Relaxed structures from a DFT study of one Y atom on free-standing monolayer 1T-SnS2 with one S vacancy in the upper face

They can include metastable forms and reference structures, such as a clean host or a free molecule. Learned potentials proposed many of the starting structures, and made any amorphous part.

A slab (S31Sn16Y, net moment 1 μB), relaxed in r2SCAN+rVV10:
48
Lattice="14.6204 0 0 -7.3102 12.6617 0 0 0 17" pbc="T T F"
S -5.351 11.702 6.467
S 3.841 2.202 6.832
S 5.21 11.595 6.767
S -0.034 2.161 6.929
S 7.336 8.303 6.94
S 7.508 2.164 6.95
S 1.842 5.346 7.004
S 5.524 5.322 7.04
S 9.222 5.232 7.081
S -1.828 5.289 7.084
S -3.661 8.374 7.066
S 3.667 8.439 7.095
S -0.034 8.477 7.071
S 1.763 11.635 7.101
S -1.871 11.655 7.089
S 11.16 2.008 7.281
Sn 7.311 10.699 7.649
Sn 1.918 1.151 7.915
Sn 5.702 1.162 8.251
Sn 0.019 4.24 8.491
Sn 7.358 4.241 8.495
Sn 3.666 4.309 8.451
Sn 9.163 7.316 8.534
Sn 1.818 7.416 8.529
Sn 5.506 7.429 8.543
Sn -3.774 10.518 8.511
Sn 3.643 10.582 8.511
Sn 9.216 1.043 8.606
Sn 11.051 4.171 8.617
Sn -1.82 7.397 8.561
Sn -0.024 10.556 8.572
Sn 12.968 0.909 8.832
S 1.878 3.123 9.773
S 5.445 3.086 9.865
S -4.783 12.557 9.933
S 7.199 0.073 9.964
S 9.128 3.161 10.027
S -3.631 6.289 10.022
S 3.693 6.34 9.986
S 7.299 6.302 9.99
S 0.021 6.355 9.989
S -1.837 9.535 10.012
S 1.815 9.508 9.997
S -1.724 3.243 10.09
S 5.444 9.541 10.065
S 3.52 12.563 10.132
S 9.219 9.242 10.194
Y 7.539 11.134 10.533

A slab (S31Sn16Y, net moment 1 μB), relaxed in r2SCAN+rVV10:
48
Lattice="14.6204 0 0 -7.3102 12.6617 0 0 0 17" pbc="T T F"
S 0.023 2.253 6.656
S 5.259 11.48 6.712
S -5.351 11.562 6.657
S 3.693 2.137 6.83
S 7.323 2.136 6.899
S 10.953 2.111 6.941
S -1.849 5.285 6.893
S 1.826 5.281 6.866
S 5.508 5.281 6.9
S -3.661 8.424 6.892
S -0.017 8.435 6.858
S 3.647 8.391 6.899
S 7.301 8.438 6.942
S -1.827 11.609 6.865
S 1.776 11.631 6.898
S 9.144 5.284 6.959
Sn 12.941 1.109 8.074
Sn 7.427 10.66 8.076
Sn 1.84 1.067 8.162
Sn 5.48 1.052 8.336
Sn -0.006 4.244 8.327
Sn 3.647 4.226 8.336
Sn 1.797 7.37 8.338
Sn -3.642 10.54 8.327
Sn -0.033 10.539 8.338
Sn 3.564 10.503 8.279
Sn 9.106 1.073 8.381
Sn 7.315 4.228 8.39
Sn 10.99 4.238 8.428
Sn -1.827 7.39 8.35
Sn 5.479 7.357 8.381
Sn 9.162 7.405 8.428
S 7.275 0.015 9.817
S 1.802 3.162 9.766
S 5.464 3.159 9.808
S -1.775 3.255 9.833
S 0.008 6.334 9.811
S 3.647 6.299 9.818
S -5.38 9.503 9.834
S -1.825 9.508 9.811
S 1.794 9.481 9.786
S -3.675 12.648 9.765
S 9.139 3.158 9.864
S -3.651 6.337 9.865
S 7.301 6.342 9.864
S 5.23 9.403 10.027
S 3.442 12.496 10.027
Y 5.891 11.849 10.344

A slab (S31Sn16Y, net moment 1 μB), relaxed in r2SCAN+rVV10:
48
Lattice="14.6204 0 0 -7.3102 12.6617 0 0 0 17" pbc="T T F"
S -5.385 11.386 6.599
S -0.163 2.34 6.689
S 3.78 2.186 6.899
S 5.331 11.565 6.928
S -3.679 8.396 7.013
S 7.276 8.384 7.018
S -1.84 11.617 7.047
S 7.334 2.106 7.095
S 9.116 5.232 7.075
S -1.896 5.297 7.05
S 1.809 5.251 7.1
S 5.464 5.266 7.09
S -0.02 8.44 7.054
S 3.613 8.412 7.086
S 1.789 11.607 7.093
S 11.033 2.049 7.208
Sn 1.707 1.007 7.578
Sn 7.255 10.572 8.269
Sn -3.689 10.525 8.396
Sn 5.485 1.054 8.505
Sn -0.08 4.209 8.464
Sn 3.633 4.213 8.537
Sn 7.299 4.213 8.546
Sn -1.851 7.382 8.513
Sn 9.11 7.369 8.495
Sn -0.015 10.534 8.542
Sn 3.631 10.547 8.528
Sn 9.154 1.033 8.602
Sn 12.911 0.951 8.635
Sn 10.947 4.206 8.576
Sn 1.791 7.385 8.555
Sn 5.443 7.383 8.55
S -1.892 9.498 9.943
S -5.489 9.596 9.906
S 7.26 0.003 10.007
S 5.427 3.136 9.987
S 9.099 3.169 10.044
S -0.034 6.315 9.97
S 3.637 6.297 10.018
S 7.291 6.343 9.995
S 10.896 6.365 9.99
S 1.807 9.485 10.01
S 5.484 9.515 9.953
S -3.633 12.567 10.027
S 1.728 3.177 10.064
S -1.819 3.312 10.054
S 3.595 12.583 10.066
Y 1.228 0.654 10.401

A slab (S31Sn16Y, net moment 1 μB), relaxed in r2SCAN+rVV10:
48
Lattice="14.6204 0 0 -7.3102 12.6617 0 0 0 17" pbc="T T F"
Y 7.16 12.577 6.717
S 0.198 2.474 6.812
S 4.977 11.316 6.785
S -5.07 11.602 6.811
S 3.798 2.196 7.226
S 7.337 2.129 7.32
S 10.945 2.101 7.349
S -1.868 5.299 7.279
S 1.853 5.332 7.298
S 5.51 5.293 7.32
S 9.114 5.265 7.314
S -3.658 8.398 7.278
S -0.02 8.432 7.329
S 3.595 8.352 7.331
S 7.289 8.431 7.35
S -1.767 11.604 7.297
S 1.72 11.602 7.33
Sn 1.987 1.15 8.55
Sn -0.004 4.239 8.655
Sn -3.643 10.543 8.654
Sn 3.587 10.514 8.684
Sn 9.104 1.044 8.798
Sn 5.521 1.055 8.761
Sn 7.31 4.222 8.815
Sn 10.947 4.228 8.766
Sn 3.672 4.258 8.762
Sn -1.835 7.384 8.772
Sn 1.799 7.373 8.816
Sn 5.454 7.365 8.8
Sn 9.133 7.371 8.767
Sn -0.027 10.537 8.815
Sn 12.7 1.069 8.889
Sn 7.271 10.466 8.89
S 1.785 3.136 10.13
S -3.703 12.644 10.129
S -1.783 3.226 10.212
S 5.466 3.158 10.245
S -0.024 6.285 10.227
S 10.942 6.32 10.235
S -5.411 9.509 10.212
S -1.882 9.502 10.226
S 5.383 9.488 10.246
S 3.599 12.583 10.244
S 7.28 0.025 10.282
S 9.142 3.161 10.263
S 3.659 6.294 10.283
S 7.306 6.341 10.263
S 1.821 9.495 10.255

A slab (S31Sn16Y, net moment 1 μB), relaxed in r2SCAN+rVV10:
48
Lattice="14.6204 0 0 -7.3102 12.6617 0 0 0 17" pbc="T T F"
Y 13.473 0.755 6.35
S 5.061 11.125 6.816
S -6.186 12.007 6.879
S 7.315 8.103 7.081
S 11.199 1.96 7.45
S 0.272 2.541 7.412
S 9.183 5.212 7.38
S 3.544 8.324 7.43
S 1.711 11.594 7.408
S 7.307 2.074 7.458
S 5.457 5.167 7.453
S -3.584 8.517 7.485
S -1.716 5.331 7.571
S 1.838 5.337 7.643
S -0.004 8.437 7.578
S -1.933 11.608 7.555
S 3.587 2.047 7.712
Sn 7.158 10.346 8.051
Sn 5.466 7.328 8.79
Sn 9.173 7.378 8.758
Sn 3.568 10.498 8.779
Sn 9.136 1.019 8.867
Sn 7.345 4.205 8.876
Sn 11.023 4.241 8.925
Sn -1.812 7.391 9.019
Sn -0.009 10.55 9.007
Sn 5.468 1.068 9.054
Sn 3.672 4.218 9.094
Sn 1.847 7.382 9.077
Sn 0.064 4.314 9.16
Sn -3.506 10.522 9.162
Sn 1.703 1.059 9.263
Sn 12.903 1 9.364
S 8.914 9.74 9.948
S 5.637 9.658 9.997
S 9.182 3.105 10.318
S 7.364 6.407 10.254
S 7.36 0.038 10.419
S 10.897 6.402 10.387
S 1.909 9.515 10.439
S 3.563 12.539 10.374
S 5.609 3.202 10.474
S 3.798 6.435 10.47
S -1.784 3.195 10.557
S -0.016 6.403 10.573
S -1.813 9.436 10.569
S -3.508 12.57 10.596
S 1.869 3.354 10.65

A slab (S31Sn16Y, net moment 1 μB), relaxed in r2SCAN+rVV10:
48
Lattice="14.6204 0 0 -7.3102 12.6617 0 0 0 17" pbc="T T F"
Sn 7.23 10.339 6.151
S -5.525 11.522 7.619
S 5.44 11.455 7.599
S 3.683 2.158 7.749
S -0.014 2.295 7.692
S 7.356 2.133 7.809
S -1.856 5.295 7.839
S 1.843 5.318 7.815
S -3.678 8.429 7.823
S -0.019 8.433 7.785
S 3.647 8.435 7.848
S -1.845 11.595 7.753
S 1.818 11.602 7.792
S 5.494 5.318 7.861
S 9.167 5.279 7.886
S 11.108 2.042 7.974
S 7.306 8.456 7.951
Sn 1.796 1.183 9.103
Sn 5.486 1.056 9.216
Sn -0.016 10.551 9.228
Sn 9.164 1.041 9.306
Sn 3.655 4.246 9.282
Sn 7.322 4.221 9.301
Sn 0.001 4.251 9.261
Sn -1.816 7.386 9.291
Sn 1.796 7.388 9.29
Sn -3.639 10.527 9.253
Sn 3.591 10.526 9.299
Sn 10.995 4.197 9.354
Sn 5.414 7.398 9.386
Sn 9.2 7.388 9.383
Sn 12.965 1.071 9.516
Y 7.252 10.815 9.543
S -3.691 12.634 10.637
S 7.261 0.005 10.699
S 1.829 3.191 10.728
S 5.472 3.154 10.722
S -1.816 9.515 10.717
S 1.76 9.487 10.733
S 9.131 3.162 10.783
S -1.78 3.273 10.849
S -3.63 6.327 10.806
S 0 6.33 10.754
S 3.625 6.306 10.795
S 7.308 6.373 10.762
S -5.375 9.512 10.8
S 5.331 9.488 10.843
S 3.534 12.547 10.797

A slab (S31Sn16Y, net moment 1 μB), relaxed in r2SCAN+rVV10:
48
Lattice="14.6204 0 0 -7.3102 12.6617 0 0 0 17" pbc="T T F"
S 0.134 2.371 6.144
S 7.364 8.183 6.141
S 10.809 2.185 6.239
S 3.703 8.375 6.23
S -5.411 11.521 6.237
S 5.587 11.496 6.154
S 5.452 5.178 6.316
S 9.175 5.238 6.346
S -1.797 5.305 6.337
S 1.964 5.352 6.29
S -3.616 8.401 6.339
S 0.052 8.46 6.312
S 1.866 11.608 6.299
S 7.256 2.053 6.399
S -1.778 11.622 6.374
S 3.513 1.982 6.578
Y 12.904 1.151 7.443
Sn 7.408 10.298 7.366
Sn 3.733 10.455 7.643
Sn 9.142 1.014 7.742
Sn 11.016 4.24 7.749
Sn 0.168 4.302 7.675
Sn 5.508 7.321 7.726
Sn 7.254 4.211 7.779
Sn 9.202 7.329 7.788
Sn -1.779 7.403 7.798
Sn 1.879 7.401 7.77
Sn 0.032 10.532 7.806
Sn -3.631 10.55 7.792
Sn 5.44 1.012 7.927
Sn 3.658 4.174 7.885
Sn 1.66 0.979 8.127
S 5.649 9.531 9.081
S 11.063 0.011 9.226
S 7.331 6.34 9.234
S 0.053 6.356 9.226
S 3.732 6.379 9.25
S 1.916 9.481 9.22
S 9.065 9.495 9.162
S 9.259 3.091 9.343
S -1.803 3.186 9.307
S -3.63 6.305 9.273
S -1.784 9.465 9.273
S 0.088 12.639 9.284
S 5.501 3.155 9.354
S 1.825 3.376 9.383
S -3.559 12.535 9.408
Sn 11.114 2.018 10.859

A slab (S31Sn16Y, net moment 1 μB), relaxed in r2SCAN+rVV10:
48
Lattice="14.6204 0 0 -7.3102 12.6617 0 0 0 17" pbc="T T F"
S 10.592 2.294 6.444
S 5.488 11.35 6.445
S 0.257 2.368 6.47
S 9.028 5.336 6.749
S 7.317 8.249 6.656
S -5.448 11.599 6.721
S 7.126 2.12 6.802
S 5.427 5.229 6.811
S -1.821 5.311 6.768
S 1.872 5.377 6.803
S 3.626 8.41 6.774
S -3.671 8.458 6.83
S 0.003 8.474 6.835
S 1.854 11.64 6.79
S 3.545 2.038 6.948
S -1.861 11.636 6.873
Y 12.742 1.165 7.316
Sn 7.319 10.377 7.876
Sn 9.042 1.13 8.116
Sn 0.058 4.265 8.146
Sn 10.865 4.262 8.098
Sn 5.453 7.345 8.232
Sn 3.708 10.538 8.153
Sn 1.601 1.037 8.342
Sn 3.612 4.206 8.333
Sn 7.246 4.217 8.27
Sn -1.838 7.413 8.288
Sn 1.821 7.424 8.306
Sn 9.13 7.369 8.268
Sn -3.681 10.57 8.305
Sn -0.012 10.572 8.322
Sn 5.386 1.054 8.378
S 11.303 0.068 9.456
S 12.87 3.005 9.481
S 5.558 9.565 9.599
S 7.358 0.058 9.745
S 9.136 3.142 9.66
S -0.022 6.326 9.714
S 7.286 6.331 9.721
S 10.935 6.299 9.712
S 9.033 9.526 9.657
S 1.908 9.556 9.726
S 5.47 3.185 9.806
S 1.729 3.262 9.794
S 3.663 6.382 9.766
S -1.866 9.501 9.779
S -3.742 12.626 9.816
Sn 13.635 0.788 10.556

A slab (S31Sn16Y, net moment 1 μB), relaxed in r2SCAN+rVV10:
48
Lattice="14.6204 0 0 -7.3102 12.6617 0 0 0 17" pbc="T T F"
S 5.073 11.607 6.497
S 7.438 7.963 6.833
S 0.047 2.444 7.057
S 3.634 8.492 7.189
S 1.634 11.668 7.198
S 11.029 2.076 7.313
S 5.478 5.13 7.304
S 9.159 5.177 7.322
S -1.86 5.354 7.26
S 1.895 5.375 7.299
S -0.022 8.498 7.32
Sn 6.832 10.225 7.271
S 3.64 2.108 7.442
S 7.214 2.074 7.392
S -3.649 8.508 7.415
S -5.749 11.44 7.49
S -1.991 11.581 7.5
Sn 3.586 10.666 8.437
Sn 12.963 1.033 8.682
Sn 1.63 1.455 8.721
Sn -0.008 4.356 8.676
Sn 5.505 7.297 8.653
Sn 9.12 1.061 8.76
Sn 7.321 4.161 8.824
Sn 11.015 4.166 8.771
Sn 9.181 7.293 8.771
Sn -1.793 7.364 8.802
Sn 1.863 7.447 8.754
Sn 0.011 10.56 8.821
Sn 3.672 4.309 8.861
Sn 5.396 1.034 8.959
Sn -3.507 10.375 9.118
S 5.937 10 9.604
Y -6.495 11.61 10.034
S 1.982 9.565 10.143
S 3.598 12.554 10.089
S -1.739 3.189 10.182
S 7.358 6.303 10.216
S 10.988 6.259 10.242
S 0.039 6.361 10.228
S 9.161 3.128 10.258
S 5.461 3.182 10.35
S 1.815 3.437 10.295
S 3.687 6.441 10.271
S -0.034 12.647 10.306
S -5.33 9.264 10.438
S -1.641 9.395 10.406
S -3.806 12.403 10.503

A slab (S31Sn16Y, net moment 1 μB), relaxed in r2SCAN+rVV10:
48
Lattice="14.6204 0 0 -7.3102 12.6617 0 0 0 17" pbc="T T F"
Y -0.024 0.166 6.715
S -0.019 2.688 6.787
S -5.295 11.245 6.817
S 5.249 11.242 6.818
S 7.287 8.281 7.235
S 3.633 2.134 7.348
S 7.287 2.138 7.313
S 10.94 2.135 7.346
S 5.461 5.247 7.322
S 9.114 5.247 7.322
S -1.898 5.372 7.331
S 1.852 5.372 7.332
S -3.642 8.392 7.302
S 3.596 8.392 7.303
S -0.023 8.462 7.332
S -1.814 11.63 7.28
S 1.768 11.629 7.28
Sn 7.287 10.37 8.565
Sn -0.023 4.297 8.684
Sn -3.66 10.545 8.66
Sn 3.614 10.545 8.661
Sn 5.473 1.068 8.765
Sn 9.101 1.068 8.765
Sn 7.287 4.222 8.815
Sn 3.638 4.257 8.799
Sn 10.936 4.257 8.798
Sn -1.849 7.416 8.818
Sn 1.803 7.416 8.819
Sn 5.438 7.354 8.767
Sn 9.136 7.354 8.766
Sn -0.023 10.56 8.772
Sn 1.86 1.131 8.886
Sn 12.712 1.131 8.883
S -5.507 9.546 10.139
S 5.462 9.545 10.139
S 7.287 0.027 10.234
S -1.809 3.254 10.242
S 1.763 3.255 10.244
S 7.287 6.347 10.249
S -1.878 9.541 10.23
S 1.832 9.541 10.231
S -3.652 12.595 10.212
S 3.607 12.596 10.211
S 5.451 3.164 10.262
S 9.124 3.164 10.262
S -0.023 6.336 10.257
S 3.667 6.343 10.285
S 10.908 6.343 10.284
